Relaxed structures: K6OPo2

In K6OPo2, every K atom was replaced by Na, Rb or Cs. Each began in the structure of K6OPo2, and the atoms and the lattice relaxed within its symmetry.

K6OPo2 (P-3m1), relaxed in PBEsol (our DFT code):
{"group": "P-3m1", "cell": {"a": 7.596, "c": 6.034}, "sites": [["K", "6i", 0.1682, 0.3365, 0.7803], ["O", "1a", 0, 0, 0], ["Po", "2d", "1/3", "2/3", 0.2713]]}

K6OPo2 (P-3m1), relaxed in r2SCAN+D3(BJ)-ATM (our DFT code):
{"group": "P-3m1", "cell": {"a": 7.601, "c": 6.03}, "sites": [["K", "6i", 0.1685, 0.337, 0.7796], ["O", "1a", 0, 0, 0], ["Po", "2d", "1/3", "2/3", 0.2714]]}

K6OPo2 (P-3m1), relaxed in MS-B86bl (VASP):
{"group": "P-3m1", "cell": {"a": 7.891, "c": 6.232}, "sites": [["K", "6i", 0.1677, 0.3354, 0.7817], ["O", "1a", 0, 0, 0], ["Po", "2d", "1/3", "2/3", 0.2712]]}

Na6OPo2 (P-3m1), relaxed in PBEsol (our DFT code):
{"group": "P-3m1", "cell": {"a": 6.886, "c": 5.36}, "sites": [["Na", "6i", 0.1641, 0.3283, 0.7829], ["O", "1a", 0, 0, 0], ["Po", "2d", "1/3", "2/3", 0.2833]]}

Na6OPo2 (P-3m1), relaxed in MS-B86bl (VASP):
{"group": "P-3m1", "cell": {"a": 7.056, "c": 5.389}, "sites": [["Na", "6i", 0.1627, 0.3255, 0.7828], ["O", "1a", 0, 0, 0], ["Po", "2d", "1/3", "2/3", 0.2827]]}

Rb6OPo2 (P-3m1), relaxed in PBEsol (our DFT code):
{"group": "P-3m1", "cell": {"a": 7.888, "c": 6.325}, "sites": [["O", "1a", 0, 0, 0], ["Po", "2d", "1/3", "2/3", 0.2639], ["Rb", "6i", 0.1696, 0.3392, 0.7778]]}

Rb6OPo2 (P-3m1), relaxed in MS-B86bl (VASP):
{"group": "P-3m1", "cell": {"a": 8.228, "c": 6.562}, "sites": [["O", "1a", 0, 0, 0], ["Po", "2d", "1/3", "2/3", 0.2642], ["Rb", "6i", 0.1686, 0.3372, 0.78]]}

Cs6OPo2 (P-3m1), relaxed in PBEsol (our DFT code):
{"group": "P-3m1", "cell": {"a": 8.176, "c": 6.625}, "sites": [["Cs", "6i", 0.1701, 0.3402, 0.7741], ["O", "1a", 0, 0, 0], ["Po", "2d", "1/3", "2/3", 0.2518]]}

Cs6OPo2 (P-3m1), relaxed in r2SCAN+D3(BJ)-ATM (our DFT code):
{"group": "P-3m1", "cell": {"a": 8.258, "c": 6.687}, "sites": [["Cs", "6i", 0.1695, 0.339, 0.7723], ["O", "1a", 0, 0, 0], ["Po", "2d", "1/3", "2/3", 0.253]]}

Cs6OPo2 (P-3m1), relaxed in MS-B86bl (VASP):
{"group": "P-3m1", "cell": {"a": 8.554, "c": 6.974}, "sites": [["Cs", "6i", 0.1685, 0.3369, 0.7788], ["O", "1a", 0, 0, 0], ["Po", "2d", "1/3", "2/3", 0.2493]]}
